Relaxed crystal structures

SrPbO2 (P21/m), relaxed in rev-vdW-DF2:
{"group": "P2_1/m", "cell": {"a": 6.528, "b": 3.572, "c": 6.896, "beta": 102.89}, "sites": [["Sr", "2e", 0.2462, 0.25, 0.4383], ["Pb", "2e", 0.7578, 0.25, 0.1087], ["O", "2e", 0.0368, 0.25, 0.726], ["O", "2e", 0.5834, 0.25, 0.3412]]}

Pb2MoO5 (C2/m), relaxed in rev-vdW-DF2:
{"group": "C2/m", "cell": {"a": 14.22, "b": 5.844, "c": 7.354, "beta": 113.26}, "sites": [["Pb", "4i", 0.1375, 0, 0.1132], ["Pb", "4i", 0.5107, 0, 0.2555], ["Mo", "4i", 0.1694, 0, 0.6585], ["O", "4i", 0.0864, 0, 0.4004], ["O", "4i", 0.2992, 0, 0.6848], ["O", "8j", 0.1484, 0.243, 0.7825], ["O", "4g", 0, 0.2535, 0]]}

Sr2Pb2Ti3O10 (Imm2), relaxed in rev-vdW-DF2:
{"group": "Imm2", "cell": {"a": 3.902, "b": 28.564, "c": 3.972}, "sites": [["Ti", "2a", 0, 0, 0], ["Ti", "4d", 0, 0.137, 0.0065], ["Sr", "4d", 0, 0.4324, -0.002], ["Pb", "4d", 0, 0.2966, 0.0433], ["O", "2a", 0, 0, 0.4708], ["O", "2b", 0, 0.5, 0.4706], ["O", "4d", 0, 0.0683, 0.969], ["O", "4d", 0, 0.135, 0.4692], ["O", "4d", 0, 0.3642, 0.4645], ["O", "4d", 0, 0.2059, 0.9457]]}

Pb2Th5O12 (I4/mmm), relaxed in rev-vdW-DF2:
{"group": "I4/mmm", "cell": {"a": 3.977, "c": 38.172}, "sites": [["Th", "2a", 0, 0, 0], ["Th", "4e", 0, 0, 0.4269], ["Th", "4e", 0, 0, 0.1463], ["Pb", "4e", 0, 0, 0.2857], ["O", "8g", 0, 0.5, 0.0366], ["O", "8g", 0, 0.5, 0.1097], ["O", "8g", 0, 0.5, 0.1826]]}

PbSeO3 (P21/m), relaxed in rev-vdW-DF2:
{"group": "P2_1/m", "cell": {"a": 4.532, "b": 5.563, "c": 6.87, "beta": 112.51}, "sites": [["Pb", "2e", 0.3377, 0.25, 0.6968], ["Se", "2e", 0.0737, 0.25, 0.1578], ["O", "2e", 0.4231, 0.25, 0.1154], ["O", "4f", 0.136, 0.0119, 0.3333]]}

PbTeO3 (P21/m), relaxed in rev-vdW-DF2:
{"group": "P2_1/m", "cell": {"a": 4.389, "b": 5.796, "c": 6.931, "beta": 102.21}, "sites": [["Pb", "2e", 0.1673, 0.25, 0.3376], ["Te", "2e", 0.3775, 0.25, 0.8495], ["O", "2e", 0.8182, 0.25, 0.8758], ["O", "4f", 0.2858, 0.0116, 0.6558]]}

SrPb(TeO3)2 (Pm), relaxed in rev-vdW-DF2:
{"group": "Pm", "cell": {"a": 4.36, "b": 5.789, "c": 6.911, "beta": 105.42}, "sites": [["Pb", "1a", 0.167, 0, 0.338], ["Sr", "1b", 0.8364, 0.5, 0.6743], ["Te", "1a", 0.4285, 0, 0.8525], ["Te", "1b", 0.5889, 0.5, 0.1432], ["O", "1a", 0.8708, 0, 0.8622], ["O", "1b", 0.1364, 0.5, 0.0942], ["O", "2c", 0.3172, 0.2443, 0.6627], ["O", "2c", 0.6897, 0.26, 0.3375]]}

PbTeO3 (P21/c), relaxed in rev-vdW-DF2:
{"group": "P2_1/c", "cell": {"a": 7.078, "b": 5.924, "c": 8.677, "beta": 104}, "sites": [["Pb", "4e", 0.1787, 0.2087, 0.1771], ["Te", "4e", 0.353, 0.7317, 0.4482], ["O", "4e", 0.1367, 0.5322, 0.3726], ["O", "4e", 0.2178, 0.4903, 0.932], ["O", "4e", 0.3669, 0.6658, 0.6682]]}
